Relaxed structures from a DFT study of the gas-phase oxidative addition RhCl(CO) + CH3CH2I → Rh(C2H5)ClI(CO)

They can include metastable forms and fragments. Learned potentials proposed many of the starting structures.

A free molecule (1 C, 1 Cl, 1 O and 1 Rh atoms, triplet), relaxed in ωB97X-D3(BJ):
4
pbc="F F F"
Rh 0.437 -0.472 -0.218
C -0.794 0.878 0.401
O -1.522 1.669 0.766
Cl 1.879 -2.075 -0.949

A free molecule (1 C, 1 Cl, 1 O and 1 Rh atoms, singlet), relaxed in ωB97X-D3(BJ):
4
pbc="F F F"
Rh -0.504 0.438 0.084
C 0.928 -0.804 -0.155
O 1.78 -1.544 -0.297
Cl -2.205 1.911 0.368

A free molecule (3 C, 1 Cl, 5 H, 1 I, 1 O and 1 Rh atoms, singlet), relaxed in ωB97X-D3(BJ):
12
pbc="F F F"
Rh 0.214 0.159 1.026
C 0.093 -0.073 -0.944
H 0.842 -0.791 -1.296
H 0.115 0.879 -1.484
C -1.268 -0.638 -0.65
H -2.09 -0.037 -1.061
H -1.505 -0.623 0.474
H -1.357 -1.707 -0.885
C 1.879 0.923 1.209
O 2.916 1.375 1.266
Cl 1.003 -1.977 1.329
I -0.843 2.51 1.015

The reactants' complex (3 C, 1 Cl, 5 H, 1 I, 1 O and 1 Rh atoms, triplet), relaxed in ωB97X-D3(BJ):
12
pbc="F F F"
Rh 0.351 -1.713 -1.599
C 0.898 -1.541 -3.433
O 1.221 -1.429 -4.52
Cl -0.483 -2.469 0.428
C -1.047 1.039 1.303
H -1.367 1.013 2.358
H -1.612 0.265 0.764
H -1.296 2.028 0.891
C 0.439 0.757 1.238
H 0.687 -0.252 1.588
H 1.051 1.507 1.755
I 1.157 0.793 -0.774
